Relaxed surfaces of LiCsB2C14 (Pmm2)

Miller indices refer to the conventional cell with roughly a = 5.0 Å, b = 9.9 Å, c = 4.4 Å. A slab's termination, or an adsorbate's site, needn't be the most stable one. Unless it was free, the lattice is the bulk crystal's, which may come from another functional.

A (010) slab (8 B, 56 C, 4 Cs and 4 Li atoms), relaxed in r2SCAN:
72
Lattice="6.6699 0 0 0.9437 6.6028 0 0 0 36.1353" pbc="T T F"
Cs 3.781 3.331 8.449
C 1.532 0.221 11.183
C 2.929 0.466 11.212
C 5.836 0.961 11.186
C 0.575 1.288 11.181
C 3.372 1.816 11.242
B 4.853 2.095 11.239
C 1.015 2.672 11.207
C 2.445 2.912 11.24
C 5.339 3.522 11.242
C 6.738 3.769 11.212
C 2.97 4.267 11.237
C 4.384 4.594 11.24
C 7.178 5.118 11.183
B 1.985 5.402 11.176
C 4.825 5.976 11.207
C 6.257 6.215 11.181
Li 3.851 3.25 13.141
Li 0.983 6.558 13.098
C 5.842 0.955 15.045
C 0.584 1.282 15.049
C 6.262 6.206 15.049
C 1.539 0.212 15.051
C 2.937 0.458 15.058
C 3.379 1.808 15.059
B 4.857 2.09 15.061
C 1.023 2.665 15.061
C 2.455 2.905 15.056
C 5.345 3.514 15.059
C 6.744 3.76 15.058
C 2.979 4.256 15.051
C 4.39 4.583 15.056
C 7.186 5.11 15.051
B 1.994 5.392 15.053
C 4.83 5.967 15.061
Cs 6.559 0.127 18.063
Cs 3.696 3.429 18.072
C 1.539 0.212 21.076
C 2.937 0.458 21.077
C 5.842 0.955 21.085
C 0.584 1.282 21.079
C 3.379 1.808 21.084
B 4.857 2.09 21.083
C 1.024 2.665 21.074
C 2.455 2.905 21.086
C 5.345 3.514 21.084
C 6.744 3.76 21.077
C 2.979 4.256 21.091
C 4.39 4.583 21.086
C 7.186 5.11 21.076
B 1.994 5.391 21.074
C 4.83 5.967 21.074
C 6.262 6.206 21.079
Li 3.846 3.256 23.038
Li 0.988 6.552 22.994
C 1.532 0.22 24.893
C 2.931 0.468 24.924
C 5.833 0.965 24.899
C 0.578 1.293 24.895
C 1.018 2.675 24.928
C 6.736 3.767 24.924
C 2.973 4.262 24.949
C 7.179 5.117 24.893
B 1.99 5.396 24.896
C 4.822 5.974 24.928
C 6.252 6.214 24.895
C 3.371 1.816 24.953
B 4.848 2.101 24.96
C 2.45 2.914 24.954
C 5.338 3.522 24.953
C 4.382 4.59 24.954
Cs 6.644 0.03 27.687

A (121) slab (8 B, 56 C, 4 Cs and 4 Li atoms), relaxed in r2SCAN with the first 28 atoms held:
72
Lattice="6.6699 0 0 -0.9437 11.8813 0 0 0 26.9617" pbc="T T F"
C 2.296 2.724 11.648
B 2.757 7.308 11.722
C 3.727 2.583 11.843
C 4.235 7.15 11.956
B -0.106 2.266 12.323
Cs 3.924 10.558 12.276
Li 0.902 4.516 12.428
C 0.361 6.854 12.391
C 1.372 2.111 12.559
C 1.772 6.669 12.661
C 4.168 1.821 12.998
C 4.677 6.402 13.079
C 5.579 1.643 13.273
C 6.075 6.263 13.282
C 1.814 1.359 13.679
C 2.296 5.922 13.786
C 3.212 1.224 13.885
C 3.727 5.795 13.99
C 6.102 0.889 14.393
B -0.106 5.474 14.467
C 0.864 0.749 14.588
C 1.372 5.315 14.7
Cs 1.061 8.723 15.021
B 3.701 0.431 15.067
C 4.168 5.02 15.136
Li 4.709 2.681 15.173
C 5.179 0.277 15.303
C 5.579 4.834 15.405
Li 4.009 6.141 8.174
C 2.208 5.181 8.414
C 0.986 4.993 8.591
C 1.508 9.764 8.553
Cs 1.218 1.016 8.714
C 2.747 9.57 8.722
C 5.182 4.716 8.981
C -0.131 4.48 9.238
C 0.424 9.214 9.232
B 5.65 9.153 9.174
B 2.751 4.245 9.624
C 3.238 8.696 9.727
C 4.252 4.051 9.833
C 4.626 8.483 9.941
C 0.355 3.665 10.336
C 0.85 8.328 10.374
C 1.776 3.526 10.557
C 2.24 8.137 10.561
C 4.661 3.223 10.936
C 5.171 7.736 11.059
C 6.055 3.057 11.162
C -0.085 7.654 11.257
C 0.356 11.838 15.744
C 1.82 4.537 15.805
C 3.218 4.406 16.025
C 1.751 11.684 15.988
C 4.696 11.354 16.387
C 6.121 4.077 16.494
C -0.582 11.177 16.62
C 0.868 3.896 16.683
C 2.272 10.869 17.06
B 3.693 3.559 17.194
C 3.693 10.718 17.2
C 5.175 3.432 17.393
C 1.382 2.998 17.733
B -0.04 10.242 17.798
C 2.709 2.717 17.945
C 1.434 10.143 17.905
C 4.245 9.878 18.178
Li 1.987 0.797 18.345
C 5.89 2.683 18.273
C 0.361 2.244 18.534
C 5.424 9.601 18.479
Cs 2.708 6.818 18.552

A (001) slab (12 B, 84 C, 6 Cs and 6 Li atoms), relaxed in r2SCAN with the first 40 atoms held:
108
Lattice="9.8777 0 0 0 10.0778 0 0 0 29.4898" pbc="T T F"
Cs 4.939 0 12.318
Cs 4.939 5.039 12.318
Li 0 0 12.56
Li 0 5.039 12.56
C 1.927 1.301 13.344
C 7.951 1.301 13.344
C 1.927 3.737 13.344
C 7.951 3.737 13.344
C 1.927 6.34 13.344
C 7.951 6.34 13.344
C 1.927 8.776 13.344
C 7.951 8.776 13.344
B 1.929 0 14.099
B 7.949 0 14.099
C 1.929 2.519 14.074
C 7.948 2.519 14.074
B 1.929 5.039 14.099
B 7.949 5.039 14.099
C 1.929 7.558 14.074
C 7.948 7.558 14.074
C 1.932 2.519 15.523
C 7.946 2.519 15.523
C 1.932 7.558 15.523
C 7.946 7.558 15.523
C 1.919 0 15.602
C 7.959 0 15.602
C 1.919 5.039 15.602
C 7.959 5.039 15.602
C 1.923 1.281 16.28
C 7.954 1.281 16.28
C 1.923 3.758 16.28
C 7.954 3.758 16.28
C 1.923 6.319 16.28
C 7.954 6.319 16.28
C 1.923 8.797 16.28
C 7.954 8.797 16.28
Cs 4.939 0 16.688
Cs 4.939 5.039 16.688
Li 0 0 16.93
Li 0 5.039 16.93
Li 0 0 7.867
C 0.718 1.324 9.411
C 9.159 1.324 9.411
C 0.707 3.714 9.412
C 9.171 3.714 9.412
C 0.707 6.364 9.412
C 9.171 6.364 9.412
C 0.718 8.754 9.411
C 9.159 8.754 9.411
B 1.347 0 9.82
B 8.53 0 9.82
B 1.324 5.039 9.822
B 8.553 5.039 9.822
C 1.315 2.522 9.866
C 8.563 2.522 9.866
C 1.315 7.556 9.866
C 8.563 7.556 9.866
C 1.943 0 11.214
C 7.935 0 11.214
C 1.902 2.519 11.178
C 7.976 2.519 11.178
C 1.929 5.039 11.215
C 7.949 5.039 11.215
C 1.902 7.558 11.178
C 7.976 7.558 11.178
C 1.968 1.28 11.914
C 7.91 1.28 11.914
C 1.963 3.761 11.916
C 7.914 3.761 11.916
C 1.963 6.316 11.916
C 7.914 6.316 11.916
C 1.968 8.798 11.914
C 7.91 8.798 11.914
C 1.951 1.3 17.724
C 7.926 1.3 17.724
C 1.929 3.742 17.716
C 7.948 3.742 17.716
C 1.929 6.336 17.716
C 7.948 6.336 17.716
C 1.951 8.778 17.724
C 7.926 8.778 17.724
C 1.964 2.525 18.408
C 7.914 2.525 18.408
C 1.964 7.552 18.408
C 7.914 7.552 18.408
B 1.998 0 18.484
B 7.88 0 18.484
B 1.953 5.039 18.48
B 7.925 5.039 18.48
C 2.072 2.532 19.869
C 7.805 2.532 19.869
C 2.072 7.546 19.869
C 7.805 7.546 19.869
C 2.142 0 20.128
C 7.735 0 20.128
C 2.051 5.039 20.076
C 7.826 5.039 20.076
C 2.201 1.295 20.492
C 7.676 1.295 20.492
C 2.201 8.783 20.492
C 7.676 8.783 20.492
C 2.079 3.749 20.582
C 7.798 3.749 20.582
C 2.079 6.329 20.582
C 7.798 6.329 20.582
Li 0 5.039 21.042
Cs 4.939 5.039 21.698
Cs 4.939 0 21.814

A (001) slab (12 B, 84 C, 6 Cs and 6 Li atoms), relaxed in r2SCAN with the first 40 atoms held:
108
Lattice="9.8777 0 0 0 10.0778 0 0 0 29.4898" pbc="T T F"
Cs 4.939 0 12.318
Cs 4.939 5.039 12.318
Li 0 0 12.56
Li 0 5.039 12.56
C 1.927 1.301 13.344
C 7.951 1.301 13.344
C 1.927 3.737 13.344
C 7.951 3.737 13.344
C 1.927 6.34 13.344
C 7.951 6.34 13.344
C 1.927 8.776 13.344
C 7.951 8.776 13.344
B 1.929 0 14.099
B 7.949 0 14.099
C 1.929 2.519 14.074
C 7.948 2.519 14.074
B 1.929 5.039 14.099
B 7.949 5.039 14.099
C 1.929 7.558 14.074
C 7.948 7.558 14.074
C 1.932 2.519 15.523
C 7.946 2.519 15.523
C 1.932 7.558 15.523
C 7.946 7.558 15.523
C 1.919 0 15.602
C 7.959 0 15.602
C 1.919 5.039 15.602
C 7.959 5.039 15.602
C 1.923 1.281 16.28
C 7.954 1.281 16.28
C 1.923 3.758 16.28
C 7.954 3.758 16.28
C 1.923 6.319 16.28
C 7.954 6.319 16.28
C 1.923 8.797 16.28
C 7.954 8.797 16.28
Cs 4.939 0 16.688
Cs 4.939 5.039 16.688
Li 0 0 16.93
Li 0 5.039 16.93
Li 0 0 7.866
C 0.718 1.324 9.411
C 9.159 1.324 9.411
C 0.707 3.714 9.412
C 9.171 3.714 9.412
C 0.707 6.363 9.412
C 9.171 6.363 9.412
C 0.718 8.754 9.411
C 9.159 8.754 9.411
B 1.348 0 9.82
B 8.53 0 9.82
B 1.325 5.039 9.822
B 8.553 5.039 9.822
C 1.314 2.522 9.866
C 8.563 2.522 9.866
C 1.314 7.556 9.866
C 8.563 7.556 9.866
C 1.943 0 11.214
C 7.935 0 11.214
C 1.901 2.52 11.178
C 7.977 2.52 11.178
C 1.929 5.039 11.214
C 7.949 5.039 11.214
C 1.901 7.558 11.178
C 7.977 7.558 11.178
C 1.968 1.28 11.914
C 7.91 1.28 11.914
C 1.963 3.761 11.916
C 7.914 3.761 11.916
C 1.963 6.316 11.916
C 7.914 6.316 11.916
C 1.968 8.798 11.914
C 7.91 8.798 11.914
C 1.95 1.302 17.726
C 7.928 1.302 17.726
C 1.926 3.742 17.714
C 7.952 3.742 17.714
C 1.926 6.336 17.714
C 7.952 6.336 17.714
C 1.95 8.776 17.726
C 7.928 8.776 17.726
C 1.957 2.529 18.412
C 7.921 2.529 18.412
C 1.957 7.549 18.412
C 7.921 7.549 18.412
B 1.993 0 18.485
B 7.884 0 18.485
B 1.946 5.039 18.478
B 7.932 5.039 18.478
C 2.05 2.54 19.877
C 7.828 2.54 19.877
C 2.05 7.538 19.877
C 7.828 7.538 19.877
C 2.115 0 20.131
C 7.763 0 20.131
C 2.024 5.039 20.055
C 7.853 5.039 20.055
C 2.166 1.297 20.498
C 7.712 1.297 20.498
C 2.166 8.781 20.498
C 7.712 8.781 20.498
C 2.051 3.753 20.611
C 7.827 3.753 20.611
C 2.051 6.325 20.611
C 7.827 6.325 20.611
Li 0 5.039 21.151
Cs 4.939 5.039 21.731
Cs 4.939 0 21.808

A (120) slab (6 B, 42 C, 3 Cs and 3 Li atoms), relaxed in r2SCAN with the first 26 atoms held:
54
Lattice="4.3699 0 0 0 14.1114 0 0 0 29.5584" pbc="T T F"
C 0.847 11.215 12.492
C 3.783 11.228 12.509
B 1.602 5.847 12.63
C 3.105 5.854 12.622
B 1.602 12.146 13.401
C 3.105 12.139 13.409
C 0.847 6.778 13.539
C 3.783 6.765 13.522
C 0.847 13.074 14.314
C 3.783 13.057 14.302
C 1.577 7.646 14.393
C 3.026 7.644 14.395
Cs 4.192 3.74 14.779
Li 0.063 10.796 14.779
C 0.847 8.518 15.244
C 1.577 13.946 15.165
C 3.026 13.947 15.163
C 3.783 8.535 15.257
C 0.847 0.702 16.019
C 3.783 0.715 16.036
C 3.105 9.453 16.15
B 1.602 9.445 16.157
B 1.602 1.633 16.929
C 3.105 1.626 16.936
C 3.783 10.364 17.049
C 0.847 10.377 17.066
C 0.836 0.877 8.439
C 4.078 1.375 8.683
B 1.6 2.033 9.264
C 3.11 2.126 9.308
Cs 2.759 12.852 9.781
C 0.853 3.068 10.122
C 3.791 3.097 10.141
C 1.577 3.99 10.919
C 3.034 4.014 10.938
C 0.847 4.903 11.726
C 3.791 4.931 11.741
C 2.989 10.275 11.764
C 1.724 10.385 11.817
Li 2.457 8.118 12.204
Li 2.457 13.474 17.354
C 1.724 11.207 17.741
C 3.791 2.55 17.817
C 0.847 2.578 17.832
C 2.989 11.317 17.795
C 1.577 3.49 18.639
C 3.034 3.466 18.62
C 0.853 4.412 19.436
C 3.791 4.383 19.417
Cs 2.759 8.739 19.777
B 1.6 5.448 20.295
C 3.11 5.355 20.251
C 4.078 6.106 20.875
C 0.836 6.603 21.119

A (130) slab (16 B, 112 C, 8 Cs and 8 Li atoms), relaxed in r2SCAN with the first 54 atoms held:
144
Lattice="4.3699 0 0 0 36.1156 0 0 0 27.4052" pbc="T T F"
C 0.847 2.075 11.847
C 0.847 20.133 11.847
C 3.783 2.094 11.856
C 3.783 20.152 11.856
B 1.602 9.492 12.088
C 3.105 9.486 12.096
B 1.602 27.55 12.088
C 3.105 27.544 12.096
Cs 4.192 15.356 12.324
Cs 4.192 33.414 12.324
B 1.602 3.163 12.561
C 3.105 3.169 12.553
B 1.602 21.221 12.561
C 3.105 21.226 12.553
C 0.847 10.58 12.801
C 3.783 10.561 12.793
C 0.847 28.638 12.801
C 3.783 28.618 12.793
C 3.783 4.238 13.257
C 0.847 4.254 13.271
C 0.847 22.312 13.271
C 3.783 22.296 13.257
C 1.577 11.601 13.466
C 3.026 11.602 13.463
C 1.577 29.659 13.466
C 3.026 29.66 13.463
Li 0.063 8.436 13.703
Li 0.063 26.494 13.703
C 1.577 5.272 13.939
C 3.026 5.271 13.942
C 1.577 23.33 13.939
C 3.026 23.328 13.942
C 0.847 12.619 14.134
C 3.783 12.635 14.148
C 0.847 30.677 14.134
C 3.783 30.693 14.148
C 0.847 6.293 14.604
C 3.783 6.312 14.612
C 0.847 24.351 14.604
C 3.783 24.37 14.612
B 1.602 13.71 14.844
B 1.602 31.768 14.844
C 3.105 13.704 14.853
C 3.105 31.762 14.853
Cs 4.192 1.517 15.081
Cs 4.192 19.574 15.081
B 1.602 7.381 15.318
C 3.105 7.387 15.309
B 1.602 25.439 15.318
C 3.105 25.445 15.309
C 3.783 14.779 15.549
C 3.783 32.837 15.549
C 0.847 14.798 15.558
C 0.847 32.856 15.558
C 0.82 22.165 8.564
C 4.018 22.568 8.703
C 0.817 3.858 8.786
C 4.053 4.403 8.903
C 3.004 14.652 8.964
C 1.765 14.896 8.993
C 2.993 32.717 8.994
C 1.739 32.868 9.006
Li 1.722 2.009 9.184
B 1.611 23.327 9.24
C 0.805 15.779 9.321
C 3.788 15.82 9.324
C 3.101 23.418 9.279
C 0.815 33.843 9.285
C 3.802 33.875 9.301
B 1.592 5.187 9.351
C 3.101 5.27 9.379
Cs 4.169 29.399 9.66
Cs 0.109 11.672 9.796
C 3.108 35.046 9.805
B 1.61 35.055 9.792
B 1.615 16.981 9.864
C 3.108 16.969 9.863
C 0.848 6.336 10.034
C 3.78 6.377 10.046
C 0.854 24.433 9.998
C 3.79 24.466 10
C 3.782 0.041 10.435
C 0.842 0.065 10.438
C 0.838 18.097 10.507
C 3.785 18.081 10.497
C 1.579 7.376 10.692
C 3.023 7.401 10.701
C 1.581 25.446 10.682
C 3.029 25.472 10.692
Li 0.07 22.228 10.848
C 3.027 1.071 11.142
Li 0.059 4.355 11.092
C 1.576 1.059 11.16
C 1.575 19.115 11.173
C 3.03 19.116 11.174
C 0.848 8.405 11.356
C 3.785 8.435 11.374
C 0.849 26.466 11.36
C 3.786 26.487 11.378
C 3.786 8.444 16.027
C 0.849 8.465 16.045
C 0.848 26.526 16.049
C 3.785 26.496 16.031
C 1.575 15.816 16.232
C 3.03 15.815 16.231
C 1.576 33.871 16.245
Li 0.059 30.576 16.313
C 3.027 33.86 16.263
Li 0.07 12.702 16.557
C 1.581 9.485 16.723
C 3.029 9.459 16.713
C 3.023 27.53 16.704
C 1.579 27.555 16.713
C 0.838 16.834 16.898
C 3.785 16.85 16.908
C 0.842 34.865 16.967
C 3.782 34.889 16.97
C 0.854 10.498 17.407
C 3.79 10.465 17.405
C 0.848 28.595 17.371
C 3.78 28.554 17.359
B 1.615 17.95 17.541
C 3.108 17.962 17.542
Cs 0.109 23.258 17.609
B 1.61 35.991 17.613
C 3.108 36 17.6
Cs 4.169 5.532 17.745
C 3.101 29.661 18.026
C 0.815 1.087 18.12
C 3.802 1.056 18.104
C 3.101 11.512 18.126
C 3.788 19.11 18.081
C 0.805 19.152 18.085
B 1.592 29.744 18.054
B 1.611 11.604 18.165
Li 1.722 32.921 18.221
C 1.739 2.062 18.399
C 2.993 2.214 18.411
C 1.765 20.035 18.412
C 3.004 20.279 18.442
C 4.053 30.528 18.503
C 0.817 31.072 18.619
C 4.018 12.362 18.703
C 0.82 12.766 18.842

A (111) slab (16 B, 112 C, 8 Cs and 8 Li atoms), relaxed in r2SCAN with the first 52 atoms held:
144
Lattice="10.8011 0 0 -3.536 12.8625 0 0 0 28.9045" pbc="T T F"
C -1.27 4.73 12.395
C -3.038 11.162 12.395
C 5.744 3.146 12.458
C 3.976 9.577 12.458
C 6.042 1.743 12.683
Li 7.24 5.003 12.738
C 4.274 8.175 12.683
Li 5.472 11.434 12.738
C 10.159 1.891 12.869
C 8.391 8.322 12.869
C 10.452 0.521 13.102
C 8.684 6.952 13.102
B 4.853 5.392 13.229
B 3.085 11.823 13.229
C 5.16 3.944 13.498
C 3.392 10.375 13.498
C 9.262 4.113 13.678
C 7.494 10.545 13.678
C 9.576 2.715 13.908
C 7.808 9.146 13.908
C 5.744 1.205 13.998
C 3.976 7.636 13.998
Cs 1.053 6.107 14.13
Cs -0.715 12.538 14.13
C 4.254 6.249 14.31
C 2.486 12.68 14.31
B 8.381 6.362 14.452
B 6.613 12.793 14.452
C 8.684 4.913 14.719
C 6.916 11.344 14.719
C 4.863 3.404 14.777
C 3.095 9.835 14.777
C 5.16 2.035 15.011
C 3.392 8.466 15.011
C 9.262 2.172 15.217
C 7.494 8.603 15.217
C 9.532 0.782 15.526
C 7.764 7.214 15.526
C 3.976 5.629 15.589
C 2.208 12.061 15.589
C 4.274 4.227 15.814
C 2.506 10.658 15.814
Li 7.24 1.055 15.869
Li 5.472 7.486 15.869
C 8.391 4.374 16
C 6.623 10.805 16
C 8.684 3.004 16.233
C 6.916 9.435 16.233
B 4.853 1.444 16.36
B 3.085 7.875 16.36
C 3.392 6.427 16.629
C 1.624 12.858 16.629
Li 8.746 2.168 8.375
Li 7.013 8.63 8.429
C 1.618 0.137 8.532
B 1.197 1.449 8.486
Cs 2.847 6.638 8.714
C 7.381 3.676 8.773
C -0.347 7.353 8.777
C 5.577 10.096 8.762
C 6.893 4.806 8.981
C 5.116 11.238 8.974
Cs 1.193 12.406 8.979
C -1.355 9.84 9.335
C 7.822 0.715 9.422
C 0.535 2.382 9.395
C 6.056 7.144 9.423
C -1.031 8.51 9.364
C 0.146 3.718 9.529
C -0.184 4.918 9.708
C 6.227 5.785 9.714
C -0.542 6.284 9.719
C 4.469 12.22 9.717
C -2.239 12.323 9.709
C -1.889 10.901 9.95
B 6.837 2.976 10.138
B 5.069 9.404 10.14
C 7.119 1.493 10.392
C 5.358 7.924 10.396
C 0.288 1.602 10.608
C -1.534 8.074 10.69
C 0.613 0.223 10.794
C -1.226 6.731 10.891
C 5.785 5.162 10.951
C 4.025 11.595 10.953
C 6.077 3.775 11.199
C 4.311 10.206 11.198
B -0.611 3.873 11.328
B -2.362 10.326 11.353
C -0.313 2.426 11.606
C -2.107 8.896 11.632
C 6.685 0.949 11.652
C 4.918 7.38 11.654
C 5.165 6.003 11.904
C 3.399 12.435 11.904
C -1.544 6.124 12.115
C -3.292 12.552 12.093
C 9.302 0.178 16.828
C 7.493 6.597 16.804
C 7.806 5.206 17.006
Cs 1.017 2.353 17.144
C 3.965 3.693 17.139
C 6.062 11.652 17.06
C 2.23 10.133 17.154
C 4.225 2.312 17.417
C 2.541 8.773 17.432
B 8.426 2.397 17.569
B 6.621 8.825 17.6
Cs -0.753 8.431 17.75
C 8.781 0.981 17.889
C 3.15 5.891 17.924
C 6.923 7.35 17.892
C 1.293 12.299 17.896
C 3.404 4.511 18.193
C 1.62 10.942 18.181
C 7.497 4.636 18.271
C 5.749 11.171 18.405
C 7.781 3.277 18.562
C 3.83 1.677 18.658
C 2.374 8.188 18.742
C 6.048 9.78 18.661
C 4.134 0.283 18.832
C 2.645 6.79 18.935
Li 5.459 3.437 18.98
C 8.546 0.501 19.235
C 6.728 6.761 19.23
C 7.059 5.373 19.44
C 5.201 11.966 19.48
B 3.02 3.84 19.574
B 1.304 10.325 19.621
C 3.135 2.355 19.674
C 1.885 8.983 19.76
C 5.95 8.957 19.789
Li 3.876 10.361 19.922
C 7.762 2.794 19.974
C 0.282 12.46 20.011
C 2.4 6.1 20.12
C 6.236 7.766 20.084
C 8.233 1.52 20.242
B 7.499 4.254 20.349
C 2.444 4.922 20.519
C 0.523 11.325 20.472
Cs -2.956 11.36 21.082
Cs 0.07 3.081 21.459

A (232) slab (16 B, 112 C, 8 Cs and 8 Li atoms), relaxed in r2SCAN with the first 54 atoms held:
144
Lattice="6.6699 0 0 1.9194 22.099 0 0 0 28.0272" pbc="T T F"
C 2.296 3.974 11.908
C 3.224 15.036 11.883
C 3.727 3.859 12.119
C 7.031 8.165 12.132
C 4.635 14.893 12.178
C 8.022 19.202 12.156
C 1.772 8.014 12.422
C 2.784 19.102 12.375
Li 0.902 5.849 12.459
B 6.564 3.604 12.634
C 7.54 14.662 12.617
C 2.269 14.553 12.838
C 1.372 3.479 12.887
C 4.677 7.801 12.87
B 5.62 18.842 12.887
Cs 4.867 0.037 13.034
C 6.075 7.689 13.09
C 7.098 18.714 13.139
C 4.168 3.247 13.359
C 5.159 14.284 13.383
C 2.296 7.413 13.632
C 6.59 14.169 13.594
C 3.224 18.475 13.608
C 5.579 3.104 13.654
C 3.727 7.313 13.85
Li 3.765 16.159 13.935
C 4.635 18.324 13.898
C 1.814 2.873 14.093
B 2.757 13.914 14.109
C 3.212 2.764 14.314
C 7.54 18.111 14.346
B 6.564 7.053 14.363
C 4.235 13.789 14.363
Cs 1.061 10.346 14.509
C 1.372 6.924 14.614
C 2.269 17.998 14.565
C 7.031 13.556 14.835
C 6.102 2.495 14.859
C 0.864 2.379 15.07
C 4.168 6.686 15.083
C 1.772 13.414 15.129
C 5.159 17.723 15.108
C 6.59 17.623 15.326
Li 4.709 4.37 15.41
C 5.579 6.535 15.374
B 3.701 2.124 15.585
C 4.677 13.182 15.568
C 5.179 2 15.838
C 1.814 6.322 15.822
C 6.075 13.074 15.789
B 2.757 17.363 15.839
C 3.212 6.209 16.041
Cs 3.924 20.656 15.985
C 4.235 17.234 16.09
Cs 2.38 12.394 7.706
C 3.174 15.929 8.139
B 1.849 16.246 8.145
Li 3.967 7.241 8.378
C 2.206 6.118 8.482
C 0.98 5.957 8.648
Cs 1.312 1.972 8.701
B 5.733 10.013 8.773
C 7.071 10.333 8.9
C 7.903 21.539 8.946
C 6.668 21.459 9.019
C 5.179 5.735 9.101
C 7.467 16.12 9.15
C 6.128 16.156 9.214
C 6.536 5.494 9.337
C 3.21 9.599 9.257
C 4.578 9.426 9.445
C 3.623 15.727 9.447
C 4.229 21.145 9.533
B 2.752 5.283 9.746
C 5.017 15.76 9.721
C 5.58 20.904 9.682
C 4.25 5.128 9.988
C 0.842 9.514 9.989
B 1.826 20.602 10.047
C 2.249 9.305 10.2
C 3.301 20.48 10.332
C 1.373 15.609 10.418
C 7.025 4.754 10.492
C 2.766 15.481 10.584
C 1.774 4.634 10.729
C 5.171 8.836 10.688
C 6.085 20.028 10.748
C 6.584 8.84 10.924
Li 6.698 17.765 10.977
C 7.503 19.868 10.964
B 5.635 15.315 11.139
C 4.664 4.401 11.156
C 6.056 4.25 11.389
B 2.756 8.549 11.421
C 7.097 15.232 11.4
C 3.724 19.673 11.439
Cs 4.447 11.763 11.558
C 5.119 19.489 11.634
C 4.235 8.377 11.652
C 1.298 1.753 16.322
C 2.304 12.804 16.332
C 3.724 12.693 16.539
C 2.69 1.639 16.583
C 6.107 5.913 16.565
C 7.022 16.985 16.576
C 0.857 5.79 16.777
C 1.749 16.865 16.836
Li 7.593 14.65 16.92
C 5.635 1.361 17.027
B 6.592 12.408 17.036
C 0.357 1.217 17.276
B 3.721 5.548 17.287
C 1.403 12.304 17.316
C 4.688 16.589 17.279
C 5.202 5.37 17.528
C 6.083 16.437 17.534
C 3.212 1.018 17.773
C 4.148 12.094 17.799
C 4.628 0.883 17.939
C 1.279 5.059 17.957
C 5.541 11.938 18.018
C 2.265 16.216 18.021
C 2.668 4.966 18.217
C 3.686 16.107 18.189
B 0.882 0.481 18.593
C 1.917 11.761 18.579
C 2.35 0.485 18.716
C 5.716 4.604 18.665
B 6.611 15.688 18.84
C 0.407 4.368 18.856
Cs 4.413 8.584 18.876
C 3.278 11.702 18.864
C 5.193 0.243 19.048
C 1.412 15.675 18.975
C 3.361 4.283 19.243
C 6.244 11.472 19.155
C 4.253 15.467 19.298
C 6.359 -0.002 19.42
Li 1.596 2.739 19.436
C 4.592 4.164 19.414
C 7.47 11.366 19.373
C 5.412 15.187 19.673
Cs 7.514 18.852 19.715
Li 4.627 12.986 19.9

A (232) slab (16 B, 112 C, 8 Cs and 8 Li atoms), relaxed in r2SCAN with the first 51 atoms held:
144
Lattice="6.6699 0 0 1.9194 22.099 0 0 0 28.2311" pbc="T T F"
Cs 3.924 11.826 12.043
C 4.235 8.404 12.148
C 5.132 19.478 12.099
C 2.296 3.974 12.393
C 3.224 15.036 12.368
C 3.727 3.859 12.604
C 7.031 8.165 12.617
C 8.022 19.202 12.641
C 4.635 14.893 12.663
Li 0.902 5.849 12.944
C 1.772 8.014 12.907
C 2.784 19.102 12.86
B 6.564 3.604 13.119
C 7.54 14.662 13.102
C 2.269 14.553 13.323
C 1.372 3.479 13.372
C 4.677 7.801 13.355
B 5.62 18.842 13.372
Cs 4.867 0.037 13.519
C 6.075 7.689 13.575
C 7.098 18.714 13.624
C 4.168 3.247 13.844
C 5.159 14.284 13.868
C 5.579 3.104 14.139
C 2.296 7.413 14.117
C 6.59 14.169 14.079
C 3.224 18.475 14.093
C 3.727 7.313 14.335
Li 3.765 16.159 14.42
C 4.635 18.324 14.383
C 1.814 2.873 14.577
B 2.757 13.914 14.594
C 3.212 2.764 14.799
B 6.564 7.053 14.848
C 4.235 13.789 14.848
C 7.54 18.111 14.831
Cs 1.061 10.346 14.994
C 1.372 6.924 15.099
C 2.269 17.998 15.05
C 6.102 2.495 15.344
C 7.031 13.556 15.32
C 0.864 2.379 15.555
C 4.168 6.686 15.568
C 1.772 13.414 15.614
C 5.159 17.723 15.593
C 6.59 17.623 15.811
Li 4.709 4.37 15.895
C 5.579 6.535 15.859
B 3.701 2.124 16.07
C 4.677 13.182 16.053
C 6.075 13.074 16.274
C 1.506 10.546 8.441
Li 4.941 18.055 8.435
Cs 6.748 13.742 8.506
C 2.406 21.527 8.539
Li 4.007 6.984 8.587
C 2.742 10.382 8.625
C 3.661 21.47 8.66
Cs 3.446 2.199 8.846
C 2.211 6.04 8.892
C 3.32 16.944 8.95
C 6.539 21.237 9.046
C 0.992 5.854 9.086
B 5.653 10.006 9.137
B 1.941 16.957 9.067
C 7.891 21.159 9.148
C 7.091 10.093 9.174
C 5.188 5.639 9.512
C 6.073 16.709 9.506
C 3.233 9.643 9.734
C 6.543 5.414 9.785
C 7.45 16.512 9.808
C 4.246 20.785 9.79
C 4.621 9.458 9.976
C 5.647 20.663 9.98
C 3.72 16.243 10.132
B 2.748 5.26 10.216
C 4.254 5.096 10.445
C 0.847 9.356 10.424
C 5.151 16.103 10.389
B 1.805 20.388 10.439
C 2.237 9.185 10.63
C 3.286 20.262 10.703
C 7.028 4.721 10.964
C 8.031 15.787 10.959
C 2.786 15.675 11.14
C 1.776 4.619 11.206
C 5.169 8.866 11.183
C 6.093 19.97 11.175
C 6.583 8.808 11.388
C 7.497 19.824 11.432
Li 6.581 17.661 11.497
C 4.664 4.392 11.631
B 5.613 15.394 11.636
C 6.056 4.241 11.869
B 2.751 8.499 11.885
C 7.095 15.264 11.902
C 3.729 19.608 11.885
C 5.187 2.006 16.322
C 1.821 6.277 16.285
B 2.753 17.365 16.323
C 3.219 6.166 16.513
C 4.228 17.26 16.56
Cs 3.906 20.547 16.641
C 1.3 1.75 16.806
C 2.297 12.746 16.779
C 6.122 5.899 17.02
C 3.719 12.584 16.965
C 2.694 1.631 17.066
C 7.041 17.055 17.09
C 0.871 5.738 17.231
C 1.773 16.909 17.369
C 5.64 1.373 17.514
B 6.585 12.342 17.484
C 1.395 12.148 17.708
Li 7.716 14.653 17.698
C 0.361 1.234 17.771
B 3.691 5.452 17.765
C 4.658 16.782 17.825
C 5.174 5.352 17.981
C 4.136 11.724 18.053
C 6.046 16.675 18.08
C 3.217 1.02 18.265
C 5.519 11.604 18.313
C 4.637 0.888 18.43
C 1.386 4.98 18.386
C 2.714 4.746 18.66
C 1.89 11.208 18.702
C 2.33 16.399 18.674
C 3.247 10.93 18.829
C 3.739 16.469 18.831
C 5.888 4.719 18.947
B 0.88 0.523 19.102
C 2.351 0.507 19.218
C 6.281 10.841 19.157
C 7.029 4.338 19.291
B 6.693 16.188 19.316
Li 2.01 2.968 19.438
C 7.477 10.547 19.41
C 5.216 0.244 19.524
C 8.019 16.016 19.619
Cs 2.792 8.026 19.828
C 8.288 22.076 19.921
Cs 2.493 18.866 20.746
